Relaxed structures from a DFT study of these cases:
- a 2-atom Zn cluster on W(110)
- a single Zn adatom on W(110)
- a 3-atom Zn cluster on W(110)
- a 4-atom Zn cluster on W(110)
- a 5-atom Zn cluster on W(110)
- a 6-atom Zn cluster on W(110)

They can include metastable forms and reference structures, such as a clean host or a free molecule. Learned potentials proposed many of the starting structures, and made any amorphous part.

A slab (W96Zn3), relaxed in r2SCAN+rVV10 with the first 48 atoms held:
99
Lattice="10.9521 -7.7443 0 7.3014 10.3257 0 0 0 25.2" pbc="T T F"
W 7.301 -5.163 2
W 10.039 -5.163 2
W 3.651 -2.581 2
W 6.389 -2.581 2
W 9.127 -2.581 2
W 11.865 -2.581 2
W 0 0 2
W 2.738 0 2
W 5.476 0 2
W 8.214 0 2
W 10.952 0 2
W 13.69 0 2
W 1.825 2.581 2
W 4.563 2.581 2
W 7.301 2.581 2
W 10.039 2.581 2
W 12.778 2.581 2
W 15.516 2.581 2
W 3.651 5.163 2
W 6.389 5.163 2
W 9.127 5.163 2
W 11.865 5.163 2
W 5.476 7.744 2
W 8.214 7.744 2
W 9.127 -6.454 4.236
W 5.476 -3.872 4.236
W 8.214 -3.872 4.236
W 10.952 -3.872 4.236
W 1.825 -1.291 4.236
W 4.563 -1.291 4.236
W 7.301 -1.291 4.236
W 10.039 -1.291 4.236
W 12.778 -1.291 4.236
W 0.913 1.291 4.236
W 3.651 1.291 4.236
W 6.389 1.291 4.236
W 9.127 1.291 4.236
W 11.865 1.291 4.236
W 14.603 1.291 4.236
W 2.738 3.872 4.236
W 5.476 3.872 4.236
W 8.214 3.872 4.236
W 10.952 3.872 4.236
W 13.69 3.872 4.236
W 4.563 6.454 4.236
W 7.301 6.454 4.236
W 10.039 6.454 4.236
W 6.389 9.035 4.236
W 7.298 -5.162 6.484
W 10.041 -5.154 6.464
W 6.384 -2.582 6.477
W 9.121 -2.577 6.475
W 11.857 -2.586 6.464
W 0.01 0.011 6.468
W 2.746 -0.002 6.477
W 5.48 -0.003 6.477
W 8.213 0.004 6.477
W 10.95 0.002 6.484
W 13.688 -0.009 6.474
W 1.83 2.578 6.475
W 4.569 2.574 6.477
W 7.305 2.584 6.48
W 10.044 2.582 6.488
W 12.775 2.583 6.479
W 15.523 2.586 6.474
W 3.644 5.15 6.468
W 6.386 5.165 6.488
W 9.12 5.168 6.493
W 11.866 5.158 6.488
W 5.484 7.739 6.478
W 8.211 7.746 6.489
W 10.95 7.74 6.48
W 9.154 -6.39 8.647
W 5.476 -3.873 8.643
W 8.202 -3.857 8.646
W 10.947 -3.869 8.626
W 1.852 -1.296 8.643
W 4.57 -1.292 8.644
W 7.296 -1.287 8.64
W 10.021 -1.284 8.646
W 12.727 -1.338 8.647
W 0.925 1.291 8.633
W 3.665 1.281 8.638
W 6.392 1.285 8.644
W 9.127 1.291 8.643
W 14.589 1.3 8.619
W 5.49 3.849 8.643
W 2.742 3.86 8.633
W 8.21 3.882 8.648
W 10.963 3.865 8.647
W 10.029 6.454 8.648
W 11.858 1.271 8.685
W 13.706 3.885 8.685
W 4.511 6.369 8.667
W 7.274 6.473 8.713
W 6.451 9.113 8.668
Zn 13.829 -0.07 10.647
Zn 15.628 2.474 10.647
Zn 5.516 7.716 10.631

A slab (W96Zn3), relaxed in r2SCAN+rVV10 with the first 48 atoms held:
99
Lattice="10.9521 -7.7443 0 7.3014 10.3257 0 0 0 25.2" pbc="T T F"
W 7.301 -5.163 2
W 10.039 -5.163 2
W 3.651 -2.581 2
W 6.389 -2.581 2
W 9.127 -2.581 2
W 11.865 -2.581 2
W 0 0 2
W 2.738 0 2
W 5.476 0 2
W 8.214 0 2
W 10.952 0 2
W 13.69 0 2
W 1.825 2.581 2
W 4.563 2.581 2
W 7.301 2.581 2
W 10.039 2.581 2
W 12.778 2.581 2
W 15.516 2.581 2
W 3.651 5.163 2
W 6.389 5.163 2
W 9.127 5.163 2
W 11.865 5.163 2
W 5.476 7.744 2
W 8.214 7.744 2
W 9.127 -6.454 4.236
W 5.476 -3.872 4.236
W 8.214 -3.872 4.236
W 10.952 -3.872 4.236
W 1.825 -1.291 4.236
W 4.563 -1.291 4.236
W 7.301 -1.291 4.236
W 10.039 -1.291 4.236
W 12.778 -1.291 4.236
W 0.913 1.291 4.236
W 3.651 1.291 4.236
W 6.389 1.291 4.236
W 9.127 1.291 4.236
W 11.865 1.291 4.236
W 14.603 1.291 4.236
W 2.738 3.872 4.236
W 5.476 3.872 4.236
W 8.214 3.872 4.236
W 10.952 3.872 4.236
W 13.69 3.872 4.236
W 4.563 6.454 4.236
W 7.301 6.454 4.236
W 10.039 6.454 4.236
W 6.389 9.035 4.236
W 7.306 -5.165 6.492
W 10.048 -5.16 6.479
W 3.646 -2.579 6.492
W 6.38 -2.58 6.491
W 9.122 -2.578 6.48
W 11.859 -2.577 6.476
W 0 0 6.479
W 2.74 0 6.48
W 5.477 -0.004 6.478
W 8.209 0 6.477
W 10.944 0.002 6.475
W 13.676 -0.008 6.46
W 1.833 2.593 6.467
W 4.577 2.589 6.46
W 7.309 2.579 6.475
W 10.045 2.582 6.477
W 12.777 2.585 6.478
W 15.513 2.581 6.48
W 3.651 5.163 6.476
W 6.394 5.159 6.476
W 9.132 5.159 6.48
W 11.873 5.162 6.491
W 5.468 7.733 6.468
W 8.205 7.742 6.479
W 13.688 -3.856 8.635
W 10.948 -3.841 8.638
W 7.283 -1.289 8.644
W 10.031 -1.283 8.64
W 12.771 -1.281 8.631
W 14.547 1.241 8.624
W 3.706 1.341 8.624
W 6.404 1.284 8.642
W 9.127 1.291 8.64
W 11.849 1.297 8.642
W 5.482 3.863 8.631
W 8.222 3.864 8.641
W 10.971 3.87 8.644
W 4.565 6.438 8.635
W 7.306 6.422 8.638
W 9.186 -6.386 8.68
W 11.923 -6.368 8.662
W 5.476 -3.872 8.651
W 8.211 -3.855 8.651
W 4.529 -1.271 8.703
W 13.725 3.853 8.703
W 10.043 6.436 8.65
W 6.33 8.949 8.663
W 9.068 8.968 8.681
Zn 0.001 0 10.635
Zn 2.617 0.107 10.618
Zn 15.638 2.474 10.618

A slab (W96Zn3), relaxed in r2SCAN+rVV10 with the first 48 atoms held:
99
Lattice="10.9521 -7.7443 0 7.3014 10.3257 0 0 0 25.2" pbc="T T F"
W 7.301 -5.163 2
W 10.039 -5.163 2
W 3.651 -2.581 2
W 6.389 -2.581 2
W 9.127 -2.581 2
W 11.865 -2.581 2
W 0 0 2
W 2.738 0 2
W 5.476 0 2
W 8.214 0 2
W 10.952 0 2
W 13.69 0 2
W 1.825 2.581 2
W 4.563 2.581 2
W 7.301 2.581 2
W 10.039 2.581 2
W 12.778 2.581 2
W 15.516 2.581 2
W 3.651 5.163 2
W 6.389 5.163 2
W 9.127 5.163 2
W 11.865 5.163 2
W 5.476 7.744 2
W 8.214 7.744 2
W 9.127 -6.454 4.236
W 5.476 -3.872 4.236
W 8.214 -3.872 4.236
W 10.952 -3.872 4.236
W 1.825 -1.291 4.236
W 4.563 -1.291 4.236
W 7.301 -1.291 4.236
W 10.039 -1.291 4.236
W 12.778 -1.291 4.236
W 0.913 1.291 4.236
W 3.651 1.291 4.236
W 6.389 1.291 4.236
W 9.127 1.291 4.236
W 11.865 1.291 4.236
W 14.603 1.291 4.236
W 2.738 3.872 4.236
W 5.476 3.872 4.236
W 8.214 3.872 4.236
W 10.952 3.872 4.236
W 13.69 3.872 4.236
W 4.563 6.454 4.236
W 7.301 6.454 4.236
W 10.039 6.454 4.236
W 6.389 9.035 4.236
W 10.037 -5.161 6.485
W 6.383 -2.59 6.467
W 9.135 -2.587 6.473
W 11.862 -2.58 6.486
W 0 0 6.482
W 2.741 -0.001 6.485
W 5.468 0.006 6.473
W 8.22 0.008 6.466
W 10.957 0 6.483
W 13.694 -0.002 6.479
W 1.825 2.581 6.485
W 4.566 2.579 6.486
W 7.3 2.586 6.483
W 10.044 2.588 6.468
W 12.781 2.579 6.477
W 15.519 2.579 6.479
W 3.651 5.163 6.482
W 6.386 5.165 6.479
W 9.124 5.165 6.477
W 11.86 5.156 6.468
W 14.604 5.159 6.482
W 5.476 7.744 6.48
W 8.211 7.746 6.479
W 10.948 7.744 6.483
W 9.132 -6.452 8.644
W 1.825 -1.285 8.644
W 7.302 -1.291 8.581
W 12.778 -1.296 8.644
W 0.915 1.294 8.647
W 11.873 1.285 8.641
W 14.608 1.287 8.641
W 2.736 3.869 8.647
W 5.471 3.871 8.644
W 8.207 3.878 8.642
W 10.952 3.872 8.628
W 13.699 3.867 8.641
W 4.564 6.453 8.646
W 7.296 6.458 8.641
W 10.032 6.459 8.642
W 6.389 9.035 8.646
W 8.211 -3.877 8.674
W 10.952 -3.872 8.65
W 4.56 -1.295 8.674
W 10.043 -1.286 8.674
W 3.651 1.291 8.65
W 6.393 1.296 8.674
W 9.146 1.319 8.657
W 12.758 6.426 8.657
Zn 6.412 -2.553 10.687
Zn 8.196 -0.033 10.688
Zn 7.263 -1.265 12.647

A slab (W96Zn3), relaxed in r2SCAN+rVV10 with the first 48 atoms held:
99
Lattice="10.9521 -7.7443 0 7.3014 10.3257 0 0 0 25.2" pbc="T T F"
W 7.301 -5.163 2
W 10.039 -5.163 2
W 3.651 -2.581 2
W 6.389 -2.581 2
W 9.127 -2.581 2
W 11.865 -2.581 2
W 0 0 2
W 2.738 0 2
W 5.476 0 2
W 8.214 0 2
W 10.952 0 2
W 13.69 0 2
W 1.825 2.581 2
W 4.563 2.581 2
W 7.301 2.581 2
W 10.039 2.581 2
W 12.778 2.581 2
W 15.516 2.581 2
W 3.651 5.163 2
W 6.389 5.163 2
W 9.127 5.163 2
W 11.865 5.163 2
W 5.476 7.744 2
W 8.214 7.744 2
W 9.127 -6.454 4.236
W 5.476 -3.872 4.236
W 8.214 -3.872 4.236
W 10.952 -3.872 4.236
W 1.825 -1.291 4.236
W 4.563 -1.291 4.236
W 7.301 -1.291 4.236
W 10.039 -1.291 4.236
W 12.778 -1.291 4.236
W 0.913 1.291 4.236
W 3.651 1.291 4.236
W 6.389 1.291 4.236
W 9.127 1.291 4.236
W 11.865 1.291 4.236
W 14.603 1.291 4.236
W 2.738 3.872 4.236
W 5.476 3.872 4.236
W 8.214 3.872 4.236
W 10.952 3.872 4.236
W 13.69 3.872 4.236
W 4.563 6.454 4.236
W 7.301 6.454 4.236
W 10.039 6.454 4.236
W 6.389 9.035 4.236
W 10.037 -5.165 6.475
W 3.65 -2.58 6.477
W 6.384 -2.581 6.479
W 9.123 -2.58 6.479
W 11.867 -2.584 6.48
W 0.001 -0.002 6.48
W 2.74 0 6.481
W 5.479 -0.001 6.486
W 8.216 0.003 6.486
W 10.954 0.004 6.473
W 13.696 0.007 6.464
W 1.826 2.578 6.483
W 4.56 2.583 6.487
W 7.3 2.581 6.481
W 10.038 2.584 6.48
W 12.776 2.584 6.476
W 15.518 2.58 6.476
W 3.655 5.162 6.48
W 6.39 5.161 6.477
W 9.125 5.165 6.479
W 11.859 5.164 6.478
W 14.598 5.157 6.467
W 5.481 7.743 6.478
W 8.216 7.742 6.478
W 5.466 -3.864 8.64
W 8.184 -3.918 8.643
W 1.827 -1.291 8.641
W 4.566 -1.286 8.643
W 12.809 -1.247 8.641
W 0.918 1.288 8.644
W 3.653 1.294 8.648
W 6.386 1.289 8.648
W 9.122 1.292 8.643
W 11.864 1.301 8.638
W 14.6 1.289 8.631
W 5.475 3.868 8.645
W 8.211 3.873 8.642
W 10.945 3.876 8.64
W 13.692 3.875 8.634
W 16.426 3.857 8.638
W 4.573 6.445 8.642
W 7.303 6.451 8.639
W 10.037 6.454 8.64
W 6.395 9.03 8.64
W 10.916 -3.914 8.651
W 7.3 -1.288 8.69
W 10.085 -1.254 8.66
W 2.737 3.873 8.692
Zn 12.137 -2.706 10.691
Zn 8.802 -2.405 10.699
Zn 10.427 -3.049 12.404

A slab (W96Zn3), relaxed in RPBE with the first 48 atoms held:
99
Lattice="11.0765 -7.8323 0 7.3843 10.443 0 0 0 25.4863" pbc="T T F"
W 7.384 -5.222 2.023
W 10.153 -5.222 2.023
W 3.692 -2.61 2.023
W 6.462 -2.61 2.023
W 9.231 -2.61 2.023
W 12 -2.61 2.023
W 0 0 2.023
W 2.769 0 2.023
W 5.538 0 2.023
W 8.307 0 2.023
W 11.076 0 2.023
W 13.846 0 2.023
W 1.846 2.61 2.023
W 4.615 2.61 2.023
W 7.384 2.61 2.023
W 10.153 2.61 2.023
W 12.923 2.61 2.023
W 15.692 2.61 2.023
W 3.693 5.222 2.023
W 6.462 5.222 2.023
W 9.231 5.222 2.023
W 12 5.222 2.023
W 5.538 7.832 2.023
W 8.307 7.832 2.023
W 9.231 -6.527 4.284
W 5.538 -3.916 4.284
W 8.307 -3.916 4.284
W 11.076 -3.916 4.284
W 1.846 -1.306 4.284
W 4.615 -1.306 4.284
W 7.384 -1.306 4.284
W 10.153 -1.306 4.284
W 12.923 -1.306 4.284
W 0.923 1.306 4.284
W 3.692 1.306 4.284
W 6.462 1.306 4.284
W 9.231 1.306 4.284
W 12 1.306 4.284
W 14.769 1.306 4.284
W 2.769 3.916 4.284
W 5.538 3.916 4.284
W 8.307 3.916 4.284
W 11.076 3.916 4.284
W 13.846 3.916 4.284
W 4.615 6.527 4.284
W 7.384 6.527 4.284
W 10.153 6.527 4.284
W 6.462 9.138 4.284
W 10.155 -5.213 6.535
W 9.225 -2.607 6.547
W 11.992 -2.616 6.535
W 0.008 0.011 6.54
W 2.776 -0.003 6.55
W 13.844 -0.009 6.546
W 1.851 2.608 6.548
W 4.62 2.605 6.55
W 15.7 2.616 6.545
W 3.685 5.21 6.54
W 6.457 -2.611 6.551
W 5.542 -0.003 6.551
W 8.307 0.004 6.551
W 11.075 0.003 6.557
W 7.388 2.614 6.554
W 10.159 2.611 6.562
W 12.922 2.611 6.555
W 6.457 5.224 6.562
W 9.222 5.227 6.566
W 12.001 5.216 6.562
W 14.766 5.222 6.557
W 5.547 7.826 6.554
W 8.304 7.835 6.562
W 11.075 7.828 6.554
W 9.256 -6.468 8.74
W 5.54 -3.916 8.735
W 8.298 -3.903 8.736
W 11.074 -3.914 8.715
W 1.869 -1.308 8.734
W 4.621 -1.306 8.734
W 7.381 -1.303 8.732
W 10.138 -1.301 8.737
W 12.876 -1.349 8.74
W 0.934 1.305 8.725
W 3.704 1.297 8.731
W 6.464 1.3 8.734
W 9.231 1.304 8.735
W 14.759 1.313 8.72
W 2.773 3.906 8.725
W 5.548 3.895 8.734
W 8.302 3.925 8.739
W 11.088 3.908 8.739
W 10.144 6.529 8.739
W 11.992 1.286 8.775
W 13.861 3.93 8.775
W 4.565 6.452 8.764
W 7.365 6.541 8.805
W 6.515 9.21 8.763
Zn 13.974 -0.08 10.821
Zn 15.811 2.517 10.822
Zn 5.697 7.72 10.816

A slab (W96Zn3), relaxed in PBEsol with the first 48 atoms held:
99
Lattice="10.9275 -7.7269 0 7.285 10.3025 0 0 0 25.1433" pbc="T T F"
W 7.285 -5.151 1.995
W 10.017 -5.151 1.995
W 3.643 -2.575 1.995
W 6.375 -2.575 1.995
W 9.106 -2.575 1.995
W 11.838 -2.575 1.995
W 0 0 1.995
W 2.732 0 1.995
W 5.464 0 1.995
W 8.195 0 1.995
W 10.927 0 1.995
W 13.659 0 1.995
W 1.821 2.575 1.995
W 4.553 2.575 1.995
W 7.285 2.575 1.995
W 10.017 2.575 1.995
W 12.749 2.575 1.995
W 15.481 2.575 1.995
W 3.643 5.151 1.995
W 6.375 5.151 1.995
W 9.106 5.151 1.995
W 11.838 5.151 1.995
W 5.464 7.727 1.995
W 8.195 7.727 1.995
W 9.106 -6.439 4.227
W 5.464 -3.863 4.227
W 8.195 -3.863 4.227
W 10.927 -3.863 4.227
W 1.821 -1.288 4.227
W 4.553 -1.288 4.227
W 7.285 -1.288 4.227
W 10.017 -1.288 4.227
W 12.749 -1.288 4.227
W 0.911 1.288 4.227
W 3.643 1.288 4.227
W 6.375 1.288 4.227
W 9.106 1.288 4.227
W 11.838 1.288 4.227
W 14.57 1.288 4.227
W 2.732 3.863 4.227
W 5.464 3.863 4.227
W 8.195 3.863 4.227
W 10.927 3.863 4.227
W 13.659 3.863 4.227
W 4.553 6.439 4.227
W 7.285 6.44 4.227
W 10.017 6.44 4.227
W 6.375 9.015 4.227
W 10.018 -5.142 6.443
W 11.83 -2.58 6.443
W 0.01 0.012 6.447
W 3.634 5.138 6.447
W 6.37 -2.576 6.459
W 9.1 -2.571 6.456
W 2.739 -0.003 6.458
W 5.467 -0.003 6.458
W 8.195 0.004 6.459
W 10.925 0.003 6.465
W 13.656 -0.01 6.452
W 1.826 2.572 6.457
W 4.559 2.57 6.458
W 7.289 2.579 6.461
W 10.022 2.576 6.47
W 12.747 2.577 6.462
W 15.489 2.582 6.452
W 11.839 5.146 6.47
W 6.371 5.154 6.471
W 9.098 5.157 6.475
W 14.566 5.152 6.465
W 5.471 7.721 6.46
W 8.192 7.729 6.471
W 10.925 7.722 6.461
W 9.132 -6.377 8.621
W 5.464 -3.865 8.618
W 10.924 -3.861 8.597
W 8.185 -3.849 8.619
W 1.847 -1.29 8.616
W 4.559 -1.289 8.616
W 7.28 -1.285 8.614
W 9.999 -1.282 8.619
W 12.698 -1.333 8.621
W 0.923 1.289 8.608
W 3.655 1.279 8.612
W 6.377 1.283 8.616
W 9.108 1.288 8.618
W 14.558 1.297 8.586
W 5.474 3.84 8.616
W 2.735 3.851 8.608
W 8.19 3.874 8.622
W 10.938 3.856 8.623
W 4.501 6.358 8.639
W 10.005 6.441 8.622
W 6.433 9.091 8.639
W 11.831 1.267 8.659
W 13.677 3.877 8.659
W 7.258 6.458 8.686
Zn 13.804 -0.072 10.626
Zn 15.596 2.464 10.626
Zn 5.521 7.686 10.615

A slab (W96Zn3), relaxed in RPBE with the first 48 atoms held:
99
Lattice="11.0765 -7.8323 0 7.3843 10.443 0 0 0 25.4863" pbc="T T F"
W 7.384 -5.222 2.023
W 10.153 -5.222 2.023
W 3.692 -2.61 2.023
W 6.462 -2.61 2.023
W 9.231 -2.61 2.023
W 12 -2.61 2.023
W 0 0 2.023
W 2.769 0 2.023
W 5.538 0 2.023
W 8.307 0 2.023
W 11.076 0 2.023
W 13.846 0 2.023
W 1.846 2.61 2.023
W 4.615 2.61 2.023
W 7.384 2.61 2.023
W 10.153 2.61 2.023
W 12.923 2.61 2.023
W 15.692 2.61 2.023
W 3.693 5.222 2.023
W 6.462 5.222 2.023
W 9.231 5.222 2.023
W 12 5.222 2.023
W 5.538 7.832 2.023
W 8.307 7.832 2.023
W 9.231 -6.527 4.284
W 5.538 -3.916 4.284
W 8.307 -3.916 4.284
W 11.076 -3.916 4.284
W 1.846 -1.306 4.284
W 4.615 -1.306 4.284
W 7.384 -1.306 4.284
W 10.153 -1.306 4.284
W 12.923 -1.306 4.284
W 0.923 1.306 4.284
W 3.692 1.306 4.284
W 6.462 1.306 4.284
W 9.231 1.306 4.284
W 12 1.306 4.284
W 14.769 1.306 4.284
W 2.769 3.916 4.284
W 5.538 3.916 4.284
W 8.307 3.916 4.284
W 11.076 3.916 4.284
W 13.846 3.916 4.284
W 4.615 6.527 4.284
W 7.384 6.527 4.284
W 10.153 6.527 4.284
W 6.462 9.138 4.284
W 10.15 -5.222 6.549
W 3.69 -2.61 6.55
W 11.079 0.002 6.547
W 13.848 0.005 6.541
W 6.463 5.22 6.55
W 14.766 5.217 6.543
W 6.455 -2.611 6.55
W 9.227 -2.61 6.553
W 12.002 -2.613 6.553
W 0.001 -0.001 6.554
W 2.771 0 6.553
W 5.542 -0.001 6.558
W 8.308 0.005 6.555
W 1.845 2.606 6.556
W 4.612 2.612 6.558
W 7.383 2.611 6.553
W 10.152 2.612 6.554
W 12.921 2.612 6.551
W 15.693 2.61 6.551
W 3.697 5.222 6.551
W 9.229 5.223 6.552
W 11.996 5.222 6.552
W 5.541 7.832 6.552
W 8.308 7.831 6.552
W 5.53 -3.91 8.731
W 8.289 -3.946 8.746
W 1.847 -1.305 8.733
W 4.614 -1.302 8.735
W 10.181 -1.286 8.744
W 12.943 -1.273 8.739
W 0.929 1.304 8.732
W 3.697 1.305 8.738
W 6.458 1.306 8.738
W 9.224 1.306 8.732
W 12.002 1.313 8.731
W 14.766 1.306 8.726
W 5.54 3.913 8.736
W 8.306 3.917 8.733
W 11.072 3.92 8.733
W 13.848 3.916 8.727
W 16.613 3.908 8.731
W 4.624 6.521 8.731
W 7.386 6.526 8.731
W 10.151 6.527 8.731
W 6.466 9.135 8.732
W 11.05 -3.935 8.751
W 7.375 -1.301 8.773
W 2.777 3.912 8.777
Zn 12.448 -2.851 10.916
Zn 8.785 -2.354 10.912
Zn 10.639 -2.437 12.663

A slab (W96Zn3), relaxed in PBEsol with the first 48 atoms held:
99
Lattice="10.9275 -7.7269 0 7.285 10.3025 0 0 0 25.1433" pbc="T T F"
W 7.285 -5.151 1.995
W 10.017 -5.151 1.995
W 3.643 -2.575 1.995
W 6.375 -2.575 1.995
W 9.106 -2.575 1.995
W 11.838 -2.575 1.995
W 0 0 1.995
W 2.732 0 1.995
W 5.464 0 1.995
W 8.195 0 1.995
W 10.927 0 1.995
W 13.659 0 1.995
W 1.821 2.575 1.995
W 4.553 2.575 1.995
W 7.285 2.575 1.995
W 10.017 2.575 1.995
W 12.749 2.575 1.995
W 15.481 2.575 1.995
W 3.643 5.151 1.995
W 6.375 5.151 1.995
W 9.106 5.151 1.995
W 11.838 5.151 1.995
W 5.464 7.727 1.995
W 8.195 7.727 1.995
W 9.106 -6.439 4.227
W 5.464 -3.863 4.227
W 8.195 -3.863 4.227
W 10.927 -3.863 4.227
W 1.821 -1.288 4.227
W 4.553 -1.288 4.227
W 7.285 -1.288 4.227
W 10.017 -1.288 4.227
W 12.749 -1.288 4.227
W 0.911 1.288 4.227
W 3.643 1.288 4.227
W 6.375 1.288 4.227
W 9.106 1.288 4.227
W 11.838 1.288 4.227
W 14.57 1.288 4.227
W 2.732 3.863 4.227
W 5.464 3.863 4.227
W 8.195 3.863 4.227
W 10.927 3.863 4.227
W 13.659 3.863 4.227
W 4.553 6.439 4.227
W 7.285 6.44 4.227
W 10.017 6.44 4.227
W 6.375 9.015 4.227
W 13.665 0.007 6.444
W 14.565 5.145 6.448
W 10.015 -5.154 6.455
W 3.641 -2.574 6.457
W 6.369 -2.575 6.46
W 9.102 -2.574 6.46
W 11.841 -2.578 6.46
W 0.001 -0.002 6.461
W 2.734 0 6.462
W 5.467 -0.001 6.467
W 8.197 0.003 6.466
W 10.93 0.004 6.453
W 1.822 2.572 6.464
W 4.55 2.577 6.468
W 7.283 2.575 6.462
W 10.015 2.578 6.46
W 12.747 2.579 6.457
W 15.483 2.575 6.457
W 6.376 5.15 6.458
W 3.646 5.151 6.461
W 9.104 5.154 6.459
W 11.833 5.152 6.459
W 5.469 7.726 6.458
W 8.197 7.724 6.459
W 5.454 -3.855 8.614
W 8.165 -3.909 8.617
W 10.892 -3.905 8.625
W 1.823 -1.288 8.615
W 4.556 -1.283 8.617
W 10.062 -1.251 8.634
W 12.78 -1.244 8.615
W 0.916 1.285 8.618
W 3.644 1.291 8.622
W 6.372 1.286 8.622
W 9.101 1.289 8.617
W 11.837 1.299 8.612
W 14.568 1.286 8.605
W 16.389 3.849 8.611
W 5.463 3.86 8.618
W 8.192 3.865 8.616
W 10.92 3.868 8.614
W 13.661 3.866 8.608
W 4.563 6.431 8.616
W 7.286 6.436 8.613
W 10.014 6.44 8.613
W 6.381 9.01 8.614
W 7.284 -1.285 8.664
W 2.731 3.864 8.666
Zn 12.11 -2.7 10.66
Zn 8.783 -2.4 10.669
Zn 10.403 -3.042 12.37

A slab (W96Zn4), relaxed in r2SCAN+rVV10 with the first 48 atoms held:
100
Lattice="10.9521 -7.7443 0 7.3014 10.3257 0 0 0 25.2" pbc="T T F"
W 7.301 -5.163 2
W 10.039 -5.163 2
W 3.651 -2.581 2
W 6.389 -2.581 2
W 9.127 -2.581 2
W 11.865 -2.581 2
W 0 0 2
W 2.738 0 2
W 5.476 0 2
W 8.214 0 2
W 10.952 0 2
W 13.69 0 2
W 1.825 2.581 2
W 4.563 2.581 2
W 7.301 2.581 2
W 10.039 2.581 2
W 12.778 2.581 2
W 15.516 2.581 2
W 3.651 5.163 2
W 6.389 5.163 2
W 9.127 5.163 2
W 11.865 5.163 2
W 5.476 7.744 2
W 8.214 7.744 2
W 9.127 -6.454 4.236
W 5.476 -3.872 4.236
W 8.214 -3.872 4.236
W 10.952 -3.872 4.236
W 1.825 -1.291 4.236
W 4.563 -1.291 4.236
W 7.301 -1.291 4.236
W 10.039 -1.291 4.236
W 12.778 -1.291 4.236
W 0.913 1.291 4.236
W 3.651 1.291 4.236
W 6.389 1.291 4.236
W 9.127 1.291 4.236
W 11.865 1.291 4.236
W 14.603 1.291 4.236
W 2.738 3.872 4.236
W 5.476 3.872 4.236
W 8.214 3.872 4.236
W 10.952 3.872 4.236
W 13.69 3.872 4.236
W 4.563 6.454 4.236
W 7.301 6.454 4.236
W 10.039 6.454 4.236
W 6.389 9.035 4.236
W 7.308 -5.164 6.495
W 10.034 -5.159 6.48
W 3.647 -2.575 6.496
W 6.389 -2.582 6.502
W 9.13 -2.588 6.495
W 11.868 -2.57 6.469
W 2.744 -0.004 6.479
W 5.469 0.001 6.496
W 8.21 -0.007 6.48
W 10.946 0.005 6.475
W 13.682 0.006 6.472
W 1.831 2.59 6.472
W 4.573 2.588 6.469
W 7.308 2.577 6.475
W 10.04 2.581 6.476
W 12.771 2.585 6.475
W 15.506 2.575 6.469
W 3.657 5.171 6.456
W 6.397 5.157 6.472
W 9.133 5.158 6.475
W 11.87 5.169 6.48
W 5.47 7.736 6.456
W 8.211 7.733 6.469
W 7.296 10.318 6.472
W 5.485 -3.86 8.647
W 7.293 -1.303 8.647
W 10.031 -1.277 8.646
W 12.766 -1.272 8.635
W 0.913 1.29 8.597
W 6.405 1.288 8.645
W 9.129 1.293 8.64
W 11.854 1.298 8.639
W 14.581 1.295 8.635
W 2.787 3.942 8.638
W 5.497 3.868 8.635
W 8.225 3.864 8.639
W 10.951 3.869 8.64
W 13.675 3.875 8.646
W 7.313 6.435 8.635
W 10.047 6.439 8.645
W 4.563 6.454 8.615
W 6.339 8.965 8.638
W 8.255 -3.901 8.72
W 11.019 -3.796 8.687
W 4.523 -1.262 8.721
W 3.7 1.38 8.686
W 16.379 3.783 8.687
W 9.059 8.959 8.687
Zn 10.101 -5.206 10.64
Zn 2.683 0.039 10.639
Zn 1.832 2.587 10.648
Zn 7.299 10.317 10.648

A slab (W96Zn4), relaxed in r2SCAN+rVV10 with the first 48 atoms held:
100
Lattice="10.9521 -7.7443 0 7.3014 10.3257 0 0 0 25.2" pbc="T T F"
W 7.301 -5.163 2
W 10.039 -5.163 2
W 3.651 -2.581 2
W 6.389 -2.581 2
W 9.127 -2.581 2
W 11.865 -2.581 2
W 0 0 2
W 2.738 0 2
W 5.476 0 2
W 8.214 0 2
W 10.952 0 2
W 13.69 0 2
W 1.825 2.581 2
W 4.563 2.581 2
W 7.301 2.581 2
W 10.039 2.581 2
W 12.778 2.581 2
W 15.516 2.581 2
W 3.651 5.163 2
W 6.389 5.163 2
W 9.127 5.163 2
W 11.865 5.163 2
W 5.476 7.744 2
W 8.214 7.744 2
W 9.127 -6.454 4.236
W 5.476 -3.872 4.236
W 8.214 -3.872 4.236
W 10.952 -3.872 4.236
W 1.825 -1.291 4.236
W 4.563 -1.291 4.236
W 7.301 -1.291 4.236
W 10.039 -1.291 4.236
W 12.778 -1.291 4.236
W 0.913 1.291 4.236
W 3.651 1.291 4.236
W 6.389 1.291 4.236
W 9.127 1.291 4.236
W 11.865 1.291 4.236
W 14.603 1.291 4.236
W 2.738 3.872 4.236
W 5.476 3.872 4.236
W 8.214 3.872 4.236
W 10.952 3.872 4.236
W 13.69 3.872 4.236
W 4.563 6.454 4.236
W 7.301 6.454 4.236
W 10.039 6.454 4.236
W 6.389 9.035 4.236
W 7.301 -5.158 6.478
W 10.036 -5.161 6.484
W 3.658 -2.586 6.476
W 6.394 -2.581 6.48
W 9.133 -2.58 6.485
W 11.861 -2.578 6.478
W 14.6 -2.575 6.467
W 2.735 -0.009 6.47
W 5.475 0.001 6.493
W 8.211 0.004 6.49
W 10.956 -0.005 6.49
W 13.692 -0.002 6.493
W 16.432 0.008 6.471
W 1.819 2.568 6.469
W 4.566 2.574 6.466
W 7.305 2.578 6.478
W 10.034 2.58 6.485
W 12.772 2.581 6.48
W 15.509 2.586 6.476
W 18.246 2.579 6.464
W 6.395 5.176 6.469
W 9.131 5.16 6.483
W 11.866 5.158 6.478
W 8.222 7.747 6.464
W 11.821 -6.495 8.649
W 8.213 -3.874 8.643
W 13.673 -3.87 8.609
W 4.578 -1.314 8.648
W 7.301 -1.292 8.646
W 10.056 -1.298 8.648
W 9.111 1.298 8.647
W 11.865 1.292 8.647
W 14.589 1.314 8.648
W 17.336 1.304 8.629
W 5.493 3.87 8.608
W 10.953 3.873 8.643
W 13.684 3.88 8.643
W 16.408 3.881 8.646
W 10.06 6.445 8.646
W 12.783 6.445 8.643
W 7.346 6.495 8.649
W 9.132 9.021 8.629
W 10.94 -3.887 8.677
W 12.802 -1.277 8.698
W 15.558 -1.216 8.688
W 3.609 1.215 8.687
W 6.365 1.276 8.698
W 8.226 3.887 8.677
Zn 1.972 2.53 10.651
Zn 4.597 2.625 10.668
Zn 3.623 5.113 10.668
Zn 6.249 5.21 10.65
